Relaxed structures: I41/a SrMoO4(001) on F-43m GaAs(110)

3 cells of SrMoO4(001) on 4 of GaAs(110), with [110] along [1-10]; the film is strained by +4.8% and −1.2% in the plane and −1.1% along its normal. The learned potential PET-MAD placed the film on the substrate, for up to three pairs of terminations. DFT then relaxed up to 6 Å on each side of the interface, with the rest of the substrate held and the rest of the film rigid, and the same atoms of each slab alone.

The interface (48 As, 48 Ga, 21 Mo, 84 O and 21 Sr atoms), relaxed in r2SCAN+rVV10:
222
Lattice="-7.9899 0 0 -3.9949 -11.2994 0 0 0 57.6" pbc="T T F"
As -7.998 -10.071 7.057
As -4.003 -10.071 7.057
As -7.998 -4.421 7.057
As -4.003 -4.421 7.057
Ga -9.995 -8.879 7.726
Ga -6 -8.879 7.726
Ga -6 -3.229 7.726
Ga -2.005 -3.229 7.726
Ga -7.991 -11.285 9.21
Ga -3.996 -11.285 9.21
Ga -7.991 -5.635 9.21
Ga -3.996 -5.635 9.21
As -9.99 -7.053 9.31
As -5.995 -7.053 9.31
As -5.995 -1.403 9.31
As -2 -1.403 9.31
As -7.991 -9.912 11.276
As -3.996 -9.912 11.276
Ga -9.988 -8.489 11.307
Ga -5.992 -8.489 11.307
As -7.991 -4.263 11.276
As -3.996 -4.263 11.276
Ga -5.992 -2.839 11.307
Ga -1.998 -2.839 11.307
As -9.987 -7.062 13.289
As -5.992 -7.062 13.289
Ga -7.99 -5.65 13.289
Ga -3.995 -5.65 13.289
As -5.992 -1.412 13.289
As -1.998 -1.412 13.289
Ga -3.995 0 13.289
Ga 0 0 13.289
As -7.99 -9.887 15.287
As -3.995 -9.887 15.287
Ga -9.987 -8.475 15.287
Ga -5.992 -8.475 15.287
As -7.99 -4.237 15.287
As -3.995 -4.237 15.287
Ga -5.992 -2.825 15.287
Ga -1.998 -2.825 15.287
As -9.987 -7.062 17.284
As -5.992 -7.062 17.284
Ga -7.99 -5.65 17.284
Ga -3.995 -5.65 17.284
As -5.992 -1.412 17.284
As -1.998 -1.412 17.284
Ga -3.995 0 17.284
Ga 0 0 17.284
As -7.99 -9.887 19.282
As -3.995 -9.887 19.282
Ga -9.987 -8.475 19.282
Ga -5.992 -8.475 19.282
As -7.99 -4.237 19.282
As -3.995 -4.237 19.282
Ga -5.992 -2.825 19.282
Ga -1.998 -2.825 19.282
As -9.987 -7.062 21.279
As -5.992 -7.062 21.279
Ga -7.99 -5.65 21.279
Ga -3.995 -5.65 21.279
As -5.992 -1.412 21.279
As -1.998 -1.412 21.279
Ga -3.995 0 21.279
Ga 0 0 21.279
As -7.99 -9.887 23.277
As -3.995 -9.887 23.277
Ga -9.987 -8.475 23.277
Ga -5.992 -8.475 23.277
As -7.99 -4.237 23.277
As -3.995 -4.237 23.277
Ga -5.992 -2.825 23.277
Ga -1.998 -2.825 23.277
As -9.983 -6.99 25.232
As -5.985 -6.993 25.24
Ga -7.986 -0.076 25.226
Ga -4.011 -0.076 25.227
Ga -7.996 -5.574 25.338
Ga -3.978 -5.586 25.309
As -6 -1.489 25.278
As -2.002 -1.484 25.346
As -3.947 -9.891 27.134
As -8.037 -9.82 27.084
Ga -5.973 -8.569 27.075
Ga -10.02 -8.417 27.178
Ga -5.98 -2.852 27.326
As -3.978 -4.244 27.4
As -7.996 -4.26 27.468
Ga -1.989 -2.746 27.519
Ga -8.036 -11.218 29.019
Ga -7.956 -6.15 29.107
Ga -4.144 -6.056 29.05
Ga -7.851 -0.046 29.065
As -6.007 -7.588 29.239
As -5.896 -1.427 29.265
As -10.075 -7.353 29.37
As -1.989 -1.155 29.468
O -8.405 -9.984 30.699
O -11.464 -10.277 30.807
O -4.708 -5.454 31
O -7.647 -5.775 31.116
O -2.963 -3.493 31.202
O -8.12 -2.631 31.383
Mo -9.924 -9.93 31.691
Sr -5.924 -9.96 31.858
Mo -6.076 -5.987 31.998
Sr -10.05 -5.875 32.1
Mo -1.747 -2.557 32.068
Sr -5.752 -2.468 32.111
O -10.171 -8.488 32.678
O -5.654 -7.542 32.748
O -9.627 -11.279 32.788
O -2.316 -0.974 32.777
O -6.174 -4.71 33.206
O -1.566 -3.765 33.404
O -7.487 -9.44 33.849
O -4.299 -10.342 33.871
O -8.248 -6.595 33.854
O -3.562 -5.714 34.028
O -7.422 -1.86 33.987
O -4.236 -2.808 34.06
Mo -7.862 -8.014 34.846
Sr -3.89 -8.04 34.868
Sr -3.83 -0.458 34.861
Mo -7.865 -0.43 34.911
Mo -3.852 -4.252 35.019
Sr -7.837 -4.233 35.011
O -9.315 -8.39 35.797
O -6.411 -7.614 35.798
O -6.414 -0.005 35.847
O -1.329 -0.839 35.858
O -5.303 -4.587 35.979
O -2.442 -3.918 36.031
O -7.305 -10.244 36.882
O -4.421 -9.508 36.887
O -3.31 -6.478 36.882
O -8.416 -5.742 36.887
O -7.305 -2.712 36.882
O -4.421 -1.975 36.887
Sr -9.86 -9.879 37.867
Mo -5.864 -9.879 37.855
Mo -9.859 -6.112 37.855
Sr -5.865 -6.113 37.867
Mo -5.864 -2.346 37.855
Sr -1.87 -2.346 37.867
O -6.25 -8.457 38.851
O -9.48 -7.536 38.85
O -2.255 -4.69 38.851
O -5.486 -3.769 38.85
O -6.25 -0.924 38.851
O -1.49 -0.003 38.85
O -8.248 -10.341 39.81
O -3.487 -9.419 39.809
O -4.253 -6.574 39.81
O -7.482 -5.653 39.809
O -8.248 -2.808 39.81
O -3.487 -1.886 39.809
Sr -7.861 -7.997 40.793
Mo -3.867 -7.996 40.805
Mo -7.862 -4.23 40.805
Sr -3.866 -4.23 40.793
Sr -7.861 -0.464 40.793
Mo -3.867 -0.463 40.805
O -5.307 -8.362 41.779
O -10.414 -7.626 41.772
O -9.302 -4.596 41.779
O -6.419 -3.86 41.772
O -5.307 -0.829 41.779
O -2.424 -0.093 41.772
O -11.3 -10.244 42.76
O -8.416 -9.508 42.766
O -7.305 -6.478 42.76
O -4.421 -5.742 42.766
O -3.31 -2.712 42.76
O -8.416 -1.975 42.766
Mo -9.859 -9.879 43.733
Sr -5.865 -9.879 43.745
Sr -9.86 -6.113 43.745
Mo -5.864 -6.112 43.733
Sr -5.865 -2.346 43.745
Mo -1.87 -2.346 43.733
O -10.245 -8.457 44.729
O -5.486 -7.536 44.728
O -6.25 -4.69 44.729
O -1.49 -3.769 44.728
O -2.255 -0.924 44.729
O -5.486 -0.003 44.728
O -4.224 -10.354 45.693
O -7.511 -9.406 45.692
O -8.219 -6.587 45.693
O -3.516 -5.639 45.692
O -4.224 -2.821 45.693
O -7.511 -1.873 45.692
Mo -7.864 -7.997 46.705
Sr -3.869 -7.997 46.68
Sr -7.864 -4.23 46.68
Mo -3.869 -4.23 46.705
Mo -7.864 -0.464 46.705
Sr -3.87 -0.464 46.68
O -9.358 -8.329 47.626
O -6.37 -7.659 47.622
O -5.363 -4.563 47.626
O -2.375 -3.893 47.622
O -1.368 -0.796 47.626
O -6.37 -0.126 47.622
O -7.415 -10.166 48.637
O -4.317 -9.586 48.644
O -3.42 -6.4 48.637
O -8.312 -5.82 48.644
O -7.415 -2.633 48.637
O -4.317 -2.053 48.644
Sr -9.864 -9.878 49.537
Mo -5.867 -9.878 49.527
Mo -9.863 -6.111 49.527
Sr -5.869 -6.111 49.537
Mo -5.867 -2.345 49.527
Sr -1.874 -2.345 49.537
O -6.089 -8.457 50.526
O -9.642 -7.533 50.525
O -2.094 -4.691 50.526
O -5.647 -3.766 50.525
O -6.089 -0.924 50.526
O -1.652 0.001 50.525

The strained slab of I41/a SrMoO4(001) alone (21 Mo, 84 O and 21 Sr atoms), relaxed in r2SCAN+rVV10:
126
Lattice="-7.9899 0 0 -3.9949 -11.2994 0 0 0 33.6" pbc="T T F"
O -11.284 -10.153 7.082
O -8.438 -9.632 7.082
O -7.289 -6.386 7.082
O -4.443 -5.865 7.082
O -3.294 -2.62 7.082
O -8.438 -2.099 7.082
Sr -5.867 -9.895 8.041
Sr -9.862 -6.128 8.041
Sr -5.867 -2.361 8.041
Mo -9.861 -9.893 8.066
Mo -5.866 -6.127 8.066
Mo -1.871 -2.361 8.066
O -10.193 -8.386 8.999
O -5.534 -7.636 8.996
O -6.198 -4.62 8.999
O -1.539 -3.87 8.996
O -2.203 -0.853 8.999
O -5.534 -0.103 8.996
O -4.218 -10.34 9.94
O -7.514 -9.45 9.94
O -8.213 -6.573 9.94
O -3.519 -5.683 9.94
O -4.218 -2.807 9.94
O -7.514 -1.917 9.94
Mo -7.862 -8.011 10.928
Sr -3.868 -8.012 10.918
Sr -7.863 -4.245 10.918
Mo -3.867 -4.245 10.928
Mo -7.862 -0.478 10.928
Sr -3.868 -0.479 10.918
O -9.303 -8.377 11.895
O -6.418 -7.645 11.892
O -5.308 -4.61 11.895
O -2.423 -3.878 11.892
O -1.313 -0.844 11.895
O -6.418 -0.112 11.892
O -7.304 -10.262 12.885
O -4.42 -9.526 12.891
O -3.309 -6.496 12.885
O -8.415 -5.759 12.891
O -7.304 -2.729 12.885
O -4.42 -1.993 12.891
Sr -9.859 -9.897 13.87
Mo -5.864 -9.896 13.858
Mo -9.858 -6.13 13.858
Sr -5.864 -6.13 13.87
Mo -5.864 -2.363 13.858
Sr -1.869 -2.364 13.87
O -6.248 -8.474 14.854
O -9.479 -7.553 14.854
O -2.254 -4.708 14.854
O -5.485 -3.787 14.854
O -6.249 -0.941 14.854
O -1.49 -0.02 14.854
O -8.247 -10.358 15.813
O -3.486 -9.437 15.812
O -4.252 -6.592 15.813
O -7.481 -5.67 15.812
O -8.247 -2.825 15.813
O -3.486 -1.904 15.812
Sr -7.86 -8.015 16.797
Mo -3.866 -8.014 16.808
Mo -7.861 -4.247 16.808
Sr -3.865 -4.248 16.797
Sr -7.86 -0.482 16.797
Mo -3.866 -0.481 16.808
O -5.306 -8.38 17.783
O -10.412 -7.644 17.775
O -9.301 -4.613 17.783
O -6.418 -3.877 17.775
O -5.306 -0.847 17.783
O -2.423 -0.111 17.775
O -11.299 -10.262 18.764
O -8.415 -9.526 18.769
O -7.304 -6.496 18.764
O -4.42 -5.759 18.769
O -3.309 -2.729 18.764
O -8.415 -1.993 18.769
Mo -9.858 -9.896 19.736
Sr -5.864 -9.897 19.749
Sr -9.859 -6.13 19.749
Mo -5.864 -6.13 19.736
Sr -5.864 -2.364 19.749
Mo -1.869 -2.363 19.736
O -10.243 -8.474 20.732
O -5.484 -7.553 20.732
O -6.248 -4.708 20.732
O -1.489 -3.787 20.732
O -2.254 -0.941 20.732
O -5.485 -0.02 20.732
O -4.223 -10.371 21.697
O -7.51 -9.424 21.696
O -8.218 -6.605 21.697
O -3.515 -5.657 21.696
O -4.223 -2.838 21.697
O -7.51 -1.891 21.696
Mo -7.863 -8.014 22.708
Sr -3.869 -8.014 22.684
Sr -7.863 -4.248 22.684
Mo -3.868 -4.248 22.708
Mo -7.863 -0.481 22.708
Sr -3.869 -0.482 22.684
O -9.357 -8.347 23.629
O -6.369 -7.677 23.626
O -5.362 -4.58 23.629
O -2.374 -3.91 23.626
O -1.367 -0.814 23.629
O -6.369 -0.144 23.626
O -7.414 -10.184 24.641
O -4.316 -9.604 24.648
O -3.419 -6.417 24.641
O -8.311 -5.837 24.648
O -7.414 -2.651 24.641
O -4.316 -2.071 24.648
Sr -9.863 -9.895 25.54
Mo -5.867 -9.895 25.531
Mo -9.862 -6.129 25.531
Sr -5.868 -6.129 25.54
Mo -5.867 -2.362 25.531
Sr -1.873 -2.362 25.54
O -6.088 -8.475 26.529
O -9.641 -7.55 26.528
O -2.093 -4.709 26.529
O -5.646 -3.784 26.528
O -6.088 -0.942 26.529
O -1.651 -0.017 26.528
